Relaxed crystal structures

BaYAgTe3 (Cmcm), relaxed in HSE06:
{"group": "Cmcm", "cell": {"a": 4.523, "b": 15.085, "c": 11.463}, "sites": [["Ag", "4c", 0, 0.47, 0.25], ["Ba", "4c", 0, 0.7555, 0.25], ["Y", "4a", 0, 0, 0], ["Te", "4c", 0, 0.0803, 0.25], ["Te", "8f", 0, 0.3623, 0.0515]]}

RbAgHfTe3 (P21/m), relaxed in HSE06:
{"group": "P2_1/m", "cell": {"a": 9.239, "b": 4.244, "c": 10.96, "beta": 112.18}, "sites": [["Rb", "2e", 0.2509, 0.25, 0.2181], ["Ag", "2e", 0.4254, 0.25, 0.8994], ["Hf", "2e", 0.8083, 0.25, 0.3342], ["Te", "2e", 0.3922, 0.25, 0.6364], ["Te", "2e", 0.7592, 0.25, 0.0642], ["Te", "2e", 0.9568, 0.25, 0.627]]}

TmAgTe2 (P-3m1), relaxed in HSE06:
{"group": "P-3m1", "cell": {"a": 4.313, "c": 7.025}, "sites": [["Ag", "1a", 0, 0, 0], ["Tm", "1b", 0, 0, 0.5], ["Te", "2d", "1/3", "2/3", 0.25]]}
